Relaxed point defects in SbNa3Sr2O6 (Fddd)

Each is one defect in a periodic cell, named by the atoms that it adds and removes. Nearby atoms may have rearranged, and its site needn't be the most stable one. Unless it was free, the lattice is the bulk crystal's, which may come from another functional.

Na in place of one O atom (Na19O35Sb6Sr12, charge +3), loosely relaxed in r2SCAN:
72
Lattice="0 9.8023 0 10.1716 4.9012 0 0 4.9012 -10.3833" pbc="T T T"
Na 9.148 13.57 -9.816
Sr 5.937 13.399 -9.567
Sr 9.195 18.383 -9.577
Sr 2.532 8.559 -9.46
Na 2.441 13.356 -9.53
Na 5.841 8.551 -9.381
O 6.145 15.918 -9.314
O 9.058 15.895 -9.288
O 2.19 6.061 -9.161
O 5.603 10.935 -9.162
O 2.71 11.014 -9.187
O 9.61 11.282 -9.158
Na 4.25 15.435 -8.187
O 7.613 8.113 -7.86
O 4.138 13.108 -7.869
O 7.627 13.876 -7.854
Sb 7.582 15.908 -7.862
Sb 0.759 5.861 -7.795
Na 0.773 11.327 -7.807
Na 7.571 11.292 -7.845
O 0.783 13.738 -7.781
Sb 4.147 11.07 -7.75
O 4.108 9.036 -7.591
O 6.075 6.122 -6.459
O 2.088 6.399 -6.433
O 9.524 10.968 -6.405
O 9.017 15.919 -6.407
Na 4.099 7.209 -6.27
O 2.691 11.104 -6.307
O 5.609 11.221 -6.339
Na 5.906 13.52 -6.205
Na 9.307 8.462 -6.097
Sr 6.188 8.878 -6.137
Sr 9.266 13.483 -6.089
Sr 2.568 13.513 -6.014
Na 2.409 8.943 -5.661
Sr 7.547 6.131 -4.364
Sr 4.228 11.077 -4.258
Sr 0.799 6.128 -4.234
O 4.496 8.47 -4.184
Na 0.803 11.105 -4.212
Na 7.617 11.091 -4.175
O 7.408 8.616 -4.051
O 0.624 8.66 -4.095
O 7.889 13.458 -4.118
O 1.065 3.661 -4.017
O 3.959 13.562 -3.966
Na 4.24 6.045 -3.919
O 5.92 10.564 -2.66
O 9.302 15.532 -2.657
O 5.921 6.552 -2.578
Na 9.29 8.517 -2.635
Na 2.518 8.557 -2.554
Sb 5.928 8.559 -2.64
O 2.515 11.482 -2.577
O 9.304 11.523 -2.622
Na 5.921 13.53 -2.591
Sb 9.315 13.525 -2.633
Sb 2.485 3.688 -2.541
O 2.479 5.702 -2.526
O 7.391 8.535 -1.184
O 0.578 8.567 -1.167
O 4.463 8.615 -1.222
O 7.841 13.569 -1.225
O 3.927 3.632 -1.067
O 1.03 3.715 -1.092
Na 7.593 6.12 -1.104
Na 4.265 11.026 -1.049
Sr 7.579 11.062 -0.969
Sr 0.816 1.23 -0.942
Na 0.774 6.128 -0.927
Sr 4.207 6.123 -0.849

Na in place of one O atom (Na19O35Sb6Sr12, charge +2, atomic moments summing to 0.6 μB), loosely relaxed in r2SCAN:
72
Lattice="0 9.8023 0 10.1716 4.9012 0 0 4.9012 -10.3833" pbc="T T T"
Na 9.159 13.522 -9.769
Sr 5.933 13.398 -9.563
Sr 9.221 18.421 -9.56
Na 2.421 13.411 -9.503
Sr 2.518 8.548 -9.438
Na 5.836 8.546 -9.388
O 9.492 11.15 -9.263
O 6.137 15.913 -9.303
O 9.055 15.886 -9.288
O 2.254 6.059 -9.238
O 5.596 10.933 -9.163
O 2.704 11.028 -9.192
Na 4.225 15.431 -8.156
O 7.601 8.115 -7.875
Na 7.585 11.259 -7.853
O 4.145 13.1 -7.863
Sb 7.588 15.912 -7.862
O 0.783 4.088 -7.794
Sb 0.764 6.062 -7.802
Sb 4.14 11.069 -7.753
Na 0.77 11.345 -7.815
O 7.613 13.881 -7.846
O 4.127 9.034 -7.591
O 6.1 6.129 -6.446
O 9.024 15.944 -6.407
O 2.227 6.227 -6.338
Na 4.142 7.216 -6.254
O 9.458 10.965 -6.346
O 2.687 11.087 -6.314
O 5.604 11.22 -6.34
Na 5.899 13.519 -6.199
Na 9.328 8.527 -6.146
Sr 6.211 8.892 -6.13
Sr 9.275 13.473 -6.115
Sr 2.535 13.53 -6.034
Na 2.387 8.91 -5.709
Sr 7.56 6.134 -4.357
Sr 0.794 6.116 -4.259
Sr 4.216 11.078 -4.261
O 4.508 8.475 -4.181
Na 0.808 11.104 -4.219
Na 7.629 11.096 -4.199
O 0.624 8.654 -4.104
O 7.882 13.462 -4.119
O 1.06 3.651 -4.001
O 7.409 8.613 -4.041
O 3.959 13.555 -3.965
Na 4.219 6.041 -3.938
O 5.912 10.566 -2.655
O 9.307 15.524 -2.665
O 5.924 6.548 -2.574
Na 2.513 8.549 -2.563
Na 9.294 8.518 -2.625
Sb 5.929 8.56 -2.636
O 2.516 11.478 -2.578
O 9.296 11.513 -2.625
Na 5.92 13.531 -2.59
Sb 9.312 13.515 -2.641
Sb 2.488 3.685 -2.538
O 2.475 5.701 -2.521
O 7.386 8.535 -1.181
O 0.578 8.555 -1.186
O 4.46 8.607 -1.226
O 7.843 13.558 -1.229
O 3.932 3.633 -1.069
O 1.032 3.712 -1.09
Na 7.628 6.119 -1.061
Na 4.23 11.016 -1.013
Sr 7.579 11.062 -0.963
Sr 0.818 1.22 -0.928
Na 0.767 6.128 -0.931
Sr 4.2 6.12 -0.85

Na in place of one Sb atom (Na19O36Sb5Sr12, charge -4), relaxed in r2SCAN:
72
Lattice="0 9.8023 0 10.1716 4.9012 0 0 4.9012 -10.3833" pbc="T T T"
O 2.663 6.038 -9.572
O 9.215 11.117 -9.564
Sr 5.931 13.482 -9.491
Sr 2.511 8.463 -9.41
Na 5.939 8.578 -9.427
Na 9.351 13.437 -9.363
Na 2.516 13.523 -9.361
Sr 9.36 18.494 -9.411
O 2.846 11.059 -9.256
O 9.025 15.898 -9.255
O 5.691 10.991 -9.226
O 6.181 15.97 -9.226
Na 0.832 6.131 -7.788
Na 4.18 6.134 -7.79
O 7.592 8.148 -7.795
O 0.847 8.581 -7.788
O 4.279 9.009 -7.796
Na 0.847 11.027 -7.787
Sb 4.237 11.027 -7.789
Na 7.683 11.024 -7.787
O 4.278 13.045 -7.78
O 0.848 13.47 -7.788
O 7.59 13.914 -7.782
Sb 7.632 15.932 -7.788
O 6.179 6.091 -6.352
O 5.689 11.065 -6.351
O 2.846 10.995 -6.321
O 9.024 15.963 -6.321
Na 2.515 8.532 -6.214
Na 9.352 8.622 -6.212
Sr 9.356 13.365 -6.167
Sr 2.511 13.595 -6.169
Sr 5.935 8.577 -6.085
Na 5.935 13.48 -6.149
O 2.66 6.216 -6.008
O 9.208 10.941 -6.009
Sr 0.849 6.128 -4.411
Na 4.154 6.15 -4.307
Sr 7.625 6.096 -4.297
Na 0.852 11.027 -4.264
Na 7.717 11.009 -4.305
Sr 4.245 11.062 -4.297
O 1.102 3.634 -4.031
O 0.594 8.622 -4.031
O 4.493 8.574 -4.018
O 7.378 8.583 -4.017
O 7.846 13.449 -4.011
O 4.026 13.511 -4.013
Sb 2.548 3.677 -2.599
O 2.527 5.699 -2.564
O 5.936 6.552 -2.596
Na 2.523 8.575 -2.598
Sb 5.936 8.578 -2.597
Na 9.347 8.578 -2.597
O 5.936 10.604 -2.597
O 2.525 11.458 -2.632
O 9.346 11.459 -2.563
Na 5.934 13.48 -2.598
Sb 9.322 13.481 -2.595
O 9.346 15.502 -2.631
O 4.025 3.646 -1.184
O 1.103 3.722 -1.166
O 0.597 8.535 -1.163
O 4.492 8.582 -1.177
O 7.377 8.574 -1.174
O 7.845 13.512 -1.182
Na 0.853 6.13 -0.932
Sr 4.246 6.094 -0.896
Na 7.72 6.152 -0.884
Na 4.154 11.008 -0.89
Sr 7.626 11.063 -0.896
Sr 0.851 1.226 -0.783

Sr in place of one O atom (Na18O35Sb6Sr13, charge +2), loosely relaxed in r2SCAN:
72
Lattice="0 9.8023 0 10.1716 4.9012 0 0 4.9012 -10.3833" pbc="T T T"
Sr 6.018 13.354 -9.605
Na 5.902 8.534 -9.463
Na 2.433 13.389 -9.465
Sr 9.283 18.392 -9.516
Sr 2.509 8.562 -9.434
Na 9.411 13.506 -9.376
O 6.179 15.913 -9.345
O 9.053 15.851 -9.259
O 2.39 6.077 -9.15
O 5.684 10.942 -9.217
O 2.789 11.036 -9.204
O 9.656 11.089 -9.094
Na 4.359 15.286 -8.336
O 7.604 8.098 -7.891
Na 7.645 11.145 -7.878
Na 0.759 11.193 -7.89
O 4.203 13.099 -7.878
Sb 7.568 15.912 -7.867
Sb 4.238 11.085 -7.797
O 0.804 13.701 -7.811
O 7.514 13.905 -7.797
O 4.284 9.054 -7.681
Sb 0.855 6.024 -7.635
O 0.921 8.171 -7.595
O 5.942 6.211 -6.467
O 2.805 11.083 -6.356
O 5.658 11.221 -6.361
O 8.952 15.911 -6.381
Sr 3.769 7.329 -6.28
Na 9.381 8.463 -6.17
O 9.295 10.845 -6.225
Na 5.833 13.514 -6.174
Sr 6.375 8.945 -6.11
Sr 9.127 13.341 -6.113
Sr 2.482 13.407 -6.094
Na 1.706 9.322 -5.88
Sr 7.57 6.085 -4.336
Sr 4.228 11.005 -4.28
Sr 0.678 6.05 -4.246
O 4.548 8.387 -4.23
Na 7.671 11.075 -4.185
O 0.565 8.637 -4.077
O 1.069 3.617 -4.023
O 7.451 8.548 -4.009
Na 0.752 11.128 -4.037
O 7.843 13.446 -4.004
O 3.964 13.499 -4.044
Na 4.354 5.892 -3.857
O 5.945 10.525 -2.681
Sb 2.517 3.656 -2.575
O 2.497 5.689 -2.613
O 9.302 5.723 -2.567
Na 2.508 8.488 -2.595
Sb 5.973 8.52 -2.629
O 2.529 11.445 -2.586
O 9.324 11.499 -2.581
Na 5.943 13.42 -2.556
Sb 9.305 13.51 -2.58
O 5.962 6.515 -2.539
Na 9.312 8.418 -2.548
O 4.482 8.589 -1.258
O 3.977 3.635 -1.156
O 0.612 8.547 -1.17
O 7.407 8.501 -1.189
O 7.853 13.519 -1.159
O 1.084 3.697 -1.125
Na 0.802 6.105 -0.958
Na 7.622 6.076 -1.017
Na 4.258 11.013 -1.02
Sr 4.198 6.102 -0.86
Sr 7.637 10.996 -0.947
Sr 0.888 1.197 -0.817

Sr in place of one O atom (Na18O35Sb6Sr13, charge +4), loosely relaxed in r2SCAN:
72
Lattice="0 9.8023 0 10.1716 4.9012 0 0 4.9012 -10.3833" pbc="T T T"
Na 9.163 13.573 -9.849
Sr 5.995 13.365 -9.62
Sr 2.504 8.576 -9.475
Na 2.358 13.325 -9.522
Sr 9.206 18.365 -9.546
Na 5.897 8.538 -9.428
O 6.191 15.891 -9.327
O 9.09 15.862 -9.289
O 5.635 10.948 -9.212
O 2.719 11.002 -9.21
O 9.532 11.298 -9.207
O 2.168 6.089 -8.99
Na 4.269 15.267 -8.501
O 7.634 8.047 -7.859
Na 7.539 11.366 -7.883
O 4.132 13.106 -7.928
Sb 7.615 15.862 -7.867
Sb 0.583 5.937 -7.776
Sb 4.183 11.077 -7.815
Na 0.754 11.26 -7.838
O 7.631 13.842 -7.849
O 4.24 9.039 -7.677
O 0.787 13.815 -7.715
O 1.52 7.176 -6.567
O 6.072 6.094 -6.466
O 9.309 10.813 -6.396
O 2.732 11.077 -6.374
O 5.598 11.26 -6.386
O 9.038 15.86 -6.393
Sr 3.964 7.21 -6.311
Sr 6.404 9.017 -6.151
Na 5.897 13.527 -6.222
Sr 9.258 13.404 -6.066
Na 9.366 8.403 -6.05
Sr 2.548 13.391 -6.048
Na 2.058 9.166 -5.579
Sr 7.574 6.102 -4.345
O 4.549 8.416 -4.271
Sr 4.245 11.039 -4.291
Sr 0.725 6.133 -4.245
Na 7.66 11.104 -4.152
O 1.057 3.67 -4.059
Na 0.715 11.148 -4.105
O 7.89 13.451 -4.061
O 7.456 8.585 -4.046
O 0.587 8.684 -4.007
O 3.951 13.542 -4.024
Na 4.341 5.928 -3.809
Sb 5.978 8.548 -2.655
O 5.949 10.55 -2.71
Sb 2.481 3.684 -2.577
O 2.477 5.706 -2.595
O 9.291 5.736 -2.567
Na 9.305 8.497 -2.611
O 2.506 11.478 -2.628
O 9.329 11.521 -2.59
Na 5.947 13.474 -2.585
Sb 9.309 13.529 -2.577
O 5.968 6.553 -2.544
Na 2.505 8.494 -2.541
O 4.487 8.623 -1.268
O 7.421 8.543 -1.2
Na 4.29 11.034 -1.159
O 7.836 13.545 -1.174
O 3.917 3.628 -1.111
O 1.043 3.705 -1.12
O 0.594 8.562 -1.11
Na 7.611 6.103 -1.034
Sr 7.597 11.046 -0.972
Sr 0.865 1.214 -0.911
Na 0.777 6.117 -0.94
Sr 4.198 6.119 -0.863

Sr in place of one O atom (Na18O35Sb6Sr13, charge +3, atomic moments summing to 0.6 μB), loosely relaxed in r2SCAN:
72
Lattice="0 9.8023 0 10.1716 4.9012 0 0 4.9012 -10.3833" pbc="T T T"
Na 9.177 13.529 -9.797
Sr 5.957 13.387 -9.602
Sr 2.498 8.589 -9.501
Na 2.293 13.348 -9.544
Sr 9.185 18.42 -9.531
Na 5.866 8.563 -9.414
O 9.441 11.147 -9.277
O 6.127 15.903 -9.257
O 9.06 15.879 -9.302
O 2.173 6.145 -9.178
O 2.692 11.034 -9.227
O 5.603 10.962 -9.195
Na 4.123 15.258 -8.504
Na 7.577 11.399 -7.934
O 4.094 13.125 -7.935
O 7.644 13.837 -7.893
Sb 7.628 15.862 -7.857
O 0.754 4.1 -7.793
Sb 0.658 6.067 -7.789
O 7.584 8.054 -7.838
Sb 4.133 11.112 -7.805
Na 0.76 11.292 -7.84
O 4.194 9.084 -7.661
O 2.684 11.082 -6.369
O 5.558 11.315 -6.379
O 6.213 15.791 -6.393
O 9.077 15.886 -6.414
O 2.11 6.236 -6.295
Sr 4.238 7.193 -6.337
O 9.326 10.904 -6.337
Na 5.867 13.531 -6.209
Na 9.411 8.436 -6.103
Sr 6.485 9.174 -6.129
Sr 9.193 13.426 -6.065
Sr 2.506 13.513 -6.057
Na 2.143 9.003 -5.719
Sr 7.609 6.141 -4.331
O 4.608 8.463 -4.279
Sr 4.19 11.069 -4.3
Sr 0.725 6.083 -4.229
Na 0.771 11.102 -4.176
O 0.593 8.641 -4.073
Na 7.664 11.138 -4.101
O 7.866 13.46 -4.052
O 1.037 3.632 -4.026
O 7.47 8.621 -4.031
O 3.938 13.55 -3.997
Na 4.242 5.97 -3.825
Sb 5.968 8.567 -2.657
O 5.922 10.571 -2.705
Sb 2.469 3.679 -2.565
O 9.308 5.72 -2.616
O 5.949 6.564 -2.572
Na 2.477 8.519 -2.554
Na 9.303 8.51 -2.595
O 2.502 11.472 -2.601
O 9.292 11.523 -2.558
Na 5.926 13.518 -2.596
Sb 9.303 13.521 -2.589
O 2.453 5.699 -2.535
O 4.47 8.628 -1.28
O 7.396 8.559 -1.189
O 7.823 13.563 -1.186
O 3.924 3.637 -1.11
O 1.02 3.705 -1.114
O 0.581 8.555 -1.137
Na 4.241 11.037 -1.129
Na 7.628 6.117 -1.035
Sr 0.82 1.218 -0.91
Na 0.753 6.122 -0.917
Sr 4.197 6.131 -0.862
Sr 7.551 11.075 -0.938

Sr in place of one Sb atom (Na18O36Sb5Sr13, charge -3), relaxed in r2SCAN:
72
Lattice="0 9.8023 0 10.1716 4.9012 0 0 4.9012 -10.3833" pbc="T T T"
O 2.622 6.068 -9.555
O 9.25 11.088 -9.554
Sr 2.537 8.542 -9.458
Sr 5.933 13.481 -9.491
Sr 9.335 18.416 -9.457
Na 5.94 8.578 -9.429
Na 2.541 13.48 -9.397
Na 9.326 13.481 -9.402
O 2.85 11.072 -9.256
O 9.019 15.887 -9.256
O 5.699 10.989 -9.225
O 6.172 15.972 -9.225
Sr 0.847 6.128 -7.79
Na 4.228 6.136 -7.788
O 7.595 8.148 -7.796
O 0.848 8.586 -7.79
O 4.277 9.01 -7.798
Na 0.847 11.028 -7.787
Sb 4.248 11.028 -7.789
Na 7.636 11.02 -7.788
O 4.277 13.045 -7.778
O 0.849 13.47 -7.788
O 7.593 13.914 -7.781
Sb 7.621 15.931 -7.788
O 6.171 6.089 -6.351
O 5.698 11.066 -6.351
O 2.851 10.984 -6.321
O 9.019 15.973 -6.321
Na 2.539 8.579 -6.183
Na 9.329 8.575 -6.175
Sr 5.934 8.576 -6.083
Sr 9.332 13.441 -6.122
Sr 2.537 13.518 -6.121
Na 5.937 13.479 -6.147
O 2.622 6.189 -6.023
O 9.249 10.968 -6.024
Sr 0.849 6.129 -4.331
Na 4.155 6.146 -4.314
Sr 7.607 6.104 -4.288
Na 0.852 11.027 -4.259
Na 7.717 11.009 -4.315
Sr 4.262 11.053 -4.289
O 1.1 3.632 -4.026
O 0.596 8.625 -4.027
O 4.49 8.565 -4.021
O 7.38 8.591 -4.021
O 7.843 13.447 -4.013
O 4.026 13.512 -4.013
Sb 2.554 3.678 -2.598
O 2.537 5.698 -2.557
O 5.935 6.558 -2.595
Na 2.536 8.576 -2.598
Sb 5.935 8.578 -2.596
Na 9.335 8.578 -2.596
O 5.935 10.599 -2.597
O 2.537 11.461 -2.637
O 9.333 11.461 -2.558
Na 5.933 13.479 -2.598
Sb 9.315 13.48 -2.597
O 9.334 15.499 -2.637
O 4.026 3.646 -1.182
O 1.1 3.726 -1.169
O 0.598 8.532 -1.169
O 4.489 8.592 -1.171
O 7.38 8.564 -1.17
O 7.843 13.511 -1.181
Sr 0.85 1.227 -0.864
Na 0.851 6.131 -0.936
Sr 4.263 6.104 -0.904
Na 7.717 6.146 -0.878
Na 4.155 11.012 -0.879
Sr 7.608 11.053 -0.905

Sr in place of one Sb atom (Na18O36Sb5Sr13, charge -2, atomic moments summing to 0.8 μB), relaxed in r2SCAN:
72
Lattice="0 9.8023 0 10.1716 4.9012 0 0 4.9012 -10.3833" pbc="T T T"
O 2.604 6.047 -9.531
Sr 2.553 8.556 -9.481
O 9.267 11.109 -9.531
Sr 5.934 13.481 -9.491
Sr 9.317 18.402 -9.482
Na 5.939 8.579 -9.425
Na 2.552 13.451 -9.42
Na 9.314 13.509 -9.422
O 2.838 11.061 -9.251
O 9.032 15.898 -9.251
O 5.698 10.986 -9.226
O 6.173 15.975 -9.226
Sr 0.848 6.128 -7.784
Na 4.251 6.129 -7.788
O 7.604 8.151 -7.796
O 0.845 8.556 -7.791
O 4.266 9.005 -7.796
Na 0.847 11.028 -7.791
Sb 4.249 11.024 -7.789
Na 7.618 11.026 -7.788
O 4.267 13.041 -7.781
O 0.852 13.502 -7.79
O 7.603 13.917 -7.782
Sb 7.621 15.935 -7.789
O 6.174 6.088 -6.35
O 5.696 11.068 -6.35
O 2.835 10.979 -6.329
O 9.034 15.979 -6.329
Na 2.549 8.592 -6.159
Na 9.318 8.566 -6.158
Na 5.936 13.479 -6.151
Sr 5.935 8.577 -6.083
Sr 2.553 13.495 -6.099
Sr 9.315 13.464 -6.1
O 2.605 6.188 -6.044
O 9.265 10.969 -6.044
Sr 0.848 6.128 -4.298
Na 4.166 6.146 -4.308
Sr 7.608 6.111 -4.284
Na 0.853 11.026 -4.253
Sr 4.263 11.045 -4.285
Na 7.706 11.01 -4.309
O 1.098 3.632 -4.029
O 0.599 8.623 -4.029
O 4.487 8.557 -4.026
O 7.383 8.599 -4.025
O 7.849 13.443 -4.016
O 4.02 13.515 -4.016
Sb 2.552 3.676 -2.597
O 2.539 5.695 -2.56
O 5.938 6.56 -2.597
Na 2.542 8.576 -2.597
Sb 5.935 8.578 -2.597
Na 9.33 8.579 -2.596
O 5.932 10.596 -2.598
O 2.537 11.461 -2.633
O 9.33 11.464 -2.56
Na 5.932 13.479 -2.597
Sb 9.317 13.482 -2.597
O 9.334 15.5 -2.633
O 4.019 3.634 -1.175
O 1.098 3.722 -1.165
O 0.6 8.534 -1.166
O 4.487 8.594 -1.168
O 7.382 8.562 -1.168
O 7.85 13.523 -1.176
Sr 0.85 1.226 -0.892
Na 0.851 6.13 -0.943
Sr 4.267 6.107 -0.91
Na 7.709 6.156 -0.884
Na 4.162 11.002 -0.884
Sr 7.601 11.051 -0.911

Sb in place of one O atom (Na18O35Sb7Sr12, charge +1), loosely relaxed in r2SCAN:
72
Lattice="0 9.8023 0 10.1716 4.9012 0 0 4.9012 -10.3833" pbc="T T T"
Na 9.065 13.504 -9.682
Sr 2.455 8.579 -9.649
Na 5.88 8.563 -9.461
Na 2.492 13.534 -9.511
Sr 5.935 13.476 -9.525
Sr 9.253 18.359 -9.545
O 2.32 6.082 -9.447
O 9.314 11.074 -9.433
O 5.586 10.932 -9.284
O 2.749 11.092 -9.332
O 9.046 15.877 -9.253
O 6.137 15.961 -9.257
Sb 0.622 6.157 -7.974
Na 4.202 6.118 -7.893
Sb 4.162 11.148 -7.893
O 4.21 13.145 -7.886
O 0.781 4.16 -7.838
O 7.544 8.128 -7.83
O 4.02 8.993 -7.783
Na 7.508 10.956 -7.83
Na 0.788 11.228 -7.841
O 7.632 13.889 -7.829
Sb 7.59 15.91 -7.814
O 5.568 11.052 -6.462
O 2.725 11.219 -6.496
O 6.143 6.048 -6.357
Sb 2.455 8.739 -6.377
O 9.054 15.954 -6.4
O 9.253 10.906 -6.306
Na 9.204 8.55 -6.215
Na 5.951 13.43 -6.208
Sr 2.576 13.677 -6.165
O 2.579 6.567 -6.115
Sr 5.858 8.555 -6.091
Sr 9.313 13.431 -6.144
Sr 0.579 5.933 -4.406
Na 4.562 5.891 -4.418
Sr 4.197 10.955 -4.369
Sr 7.672 6.129 -4.322
Na 0.857 11.006 -4.345
Na 7.603 11.015 -4.318
O 1.121 3.555 -4.14
O 7.441 8.623 -4.067
O 4.024 13.448 -4.108
O 7.903 13.413 -4.108
O 0.621 8.488 -4.024
Na 2.731 7.521 -3.917
O 4.619 8.522 -3.937
O 2.54 5.654 -2.766
Sb 2.553 3.645 -2.695
O 9.36 15.45 -2.701
O 6.016 6.555 -2.583
Sb 6.025 8.589 -2.581
Na 9.321 8.564 -2.648
O 5.948 10.62 -2.628
O 2.539 11.429 -2.622
O 9.317 11.424 -2.595
Na 5.953 13.361 -2.648
Sb 9.329 13.441 -2.634
Na 2.58 9.163 -2.213
O 1.067 3.749 -1.274
O 3.966 3.646 -1.212
O 0.601 8.558 -1.164
O 7.864 13.511 -1.22
Na 0.877 6.166 -1.068
O 7.472 8.546 -1.149
O 4.537 8.631 -1.145
Sr 0.733 1.294 -0.966
Sr 4.225 6.139 -1.026
Na 7.638 6.075 -0.977
Na 4.271 11.082 -0.905
Sr 7.609 11.055 -0.933

Sb in place of one O atom (Na18O35Sb7Sr12, charge +3), loosely relaxed in r2SCAN:
72
Lattice="0 9.8023 0 10.1716 4.9012 0 0 4.9012 -10.3833" pbc="T T T"
Sr 2.659 8.435 -9.591
Na 9.25 13.417 -9.629
Sr 9.372 18.267 -9.584
Na 6.012 8.473 -9.49
Na 2.617 13.374 -9.472
Sr 5.929 13.417 -9.544
O 2.362 6.054 -9.264
O 5.728 10.887 -9.267
O 9.16 15.763 -9.294
O 6.239 15.891 -9.322
O 2.756 10.917 -9.186
O 9.646 11.129 -9.202
O 7.71 8.014 -7.851
O 7.667 13.797 -7.873
O 0.941 13.867 -7.911
Sb 7.628 15.804 -7.87
Sb 0.925 5.973 -7.833
Na 4.317 6.135 -7.847
O 4.299 8.928 -7.81
Sb 1.003 10.775 -7.829
Sb 4.368 10.921 -7.804
Na 7.682 10.973 -7.843
O 4.253 12.903 -7.82
O 2.379 6.225 -6.451
Na 9.519 8.246 -6.493
O 2.79 10.858 -6.413
O 6.212 15.795 -6.427
O 9.112 15.794 -6.423
O 9.706 10.879 -6.327
O 5.74 11.001 -6.328
Na 5.931 13.446 -6.217
Na 2.787 8.527 -6.056
Sr 6.028 8.491 -6.123
Sr 9.28 13.332 -6.112
Sr 2.563 13.414 -6.128
Sr 7.627 6.067 -4.342
Sr 1.183 6.334 -4.3
Na 9.191 9.668 -4.329
Sr 4.199 10.943 -4.294
Na 0.812 10.978 -4.256
Na 7.27 11.275 -4.284
Na 4.337 6.009 -4.239
O 1.032 3.669 -4.074
O 4.468 8.435 -4.102
O 0.595 8.674 -4.116
O 3.953 13.445 -4.085
O 7.849 13.447 -4.11
O 7.378 8.537 -4.039
O 9.314 11.413 -2.855
O 2.496 11.397 -2.66
Sb 9.314 13.438 -2.674
Sb 2.516 3.608 -2.631
O 2.566 5.606 -2.573
O 5.921 6.468 -2.629
Sb 5.908 8.484 -2.624
Na 2.573 8.634 -2.588
O 5.903 10.498 -2.634
Na 5.898 13.513 -2.608
O 9.307 15.466 -2.591
Na 9.315 8.055 -2.385
O 0.601 8.409 -1.259
O 3.993 3.549 -1.213
O 1.082 3.6 -1.164
O 7.371 8.433 -1.182
O 4.453 8.54 -1.19
O 7.891 13.417 -1.223
Na 0.796 5.998 -1.096
Na 7.555 5.998 -1.001
Sr 7.673 10.928 -1.031
Na 4.287 10.97 -1.02
Sr 0.905 1.077 -0.931
Sr 4.233 6.058 -0.931

Sb in place of one O atom (Na18O35Sb7Sr12, charge +5), loosely relaxed in r2SCAN:
72
Lattice="0 9.8023 0 10.1716 4.9012 0 0 4.9012 -10.3833" pbc="T T T"
Na 9.321 13.566 -9.763
Na 2.301 13.331 -9.516
Sr 9.274 18.365 -9.549
Sr 2.503 8.52 -9.408
Na 5.858 8.49 -9.391
Sr 6.109 13.32 -9.44
O 9.363 11.173 -9.291
O 6.199 15.896 -9.253
O 2.078 6.021 -9.198
O 9.099 15.867 -9.238
O 5.59 10.857 -9.099
O 2.753 10.969 -9.131
Na 4.141 15.242 -8.733
Sb 0.553 6.065 -7.918
O 4.155 13.151 -7.915
Sb 7.644 15.961 -7.861
O 7.617 8.141 -7.848
Na 7.551 11.095 -7.809
Na 0.775 11.174 -7.781
Sb 4.17 11.186 -7.756
O 0.81 4.122 -7.714
O 4.295 8.581 -7.6
O 7.497 13.997 -7.634
O 1.097 7.859 -7.375
Sb 4.014 7.046 -6.428
O 9.471 10.902 -6.354
O 2.762 11.102 -6.351
O 5.586 11.214 -6.352
O 5.898 6.374 -6.291
O 8.965 16 -6.347
Na 9.427 8.5 -6.07
Sr 9.246 13.468 -6.073
Sr 6.358 8.954 -6.04
Sr 2.57 13.504 -6.03
Na 5.855 13.544 -6.032
Na 2.095 9.083 -5.731
O 4.078 8.143 -4.815
Sr 7.589 6.082 -4.286
Sr 4.208 10.991 -4.271
Sr 0.831 6.174 -4.243
Na 0.76 11.143 -4.137
Na 7.685 11.12 -4.135
O 1.116 3.696 -4.036
O 0.6 8.665 -4.049
O 7.86 13.431 -4.033
O 4.017 13.498 -4.005
O 7.441 8.567 -3.92
Na 4.353 5.969 -3.813
O 5.967 10.483 -2.671
Sb 2.54 3.68 -2.555
Na 2.501 8.449 -2.567
Na 9.427 8.586 -2.59
O 2.537 11.467 -2.625
O 9.354 11.473 -2.611
Sb 9.332 13.499 -2.605
O 9.296 15.507 -2.612
O 2.535 5.703 -2.546
O 6.001 6.599 -2.467
Na 5.957 13.471 -2.544
Sb 6.211 8.547 -2.366
O 4.6 8.619 -1.182
Na 4.278 11.049 -1.15
O 7.882 13.524 -1.172
O 3.981 3.609 -1.103
O 1.095 3.702 -1.104
O 0.616 8.524 -1.145
Sr 0.846 1.21 -0.976
Na 0.81 6.093 -0.97
O 7.607 8.55 -1.009
Na 7.734 6.049 -0.944
Sr 7.638 11.1 -0.91
Sr 4.215 6.08 -0.807
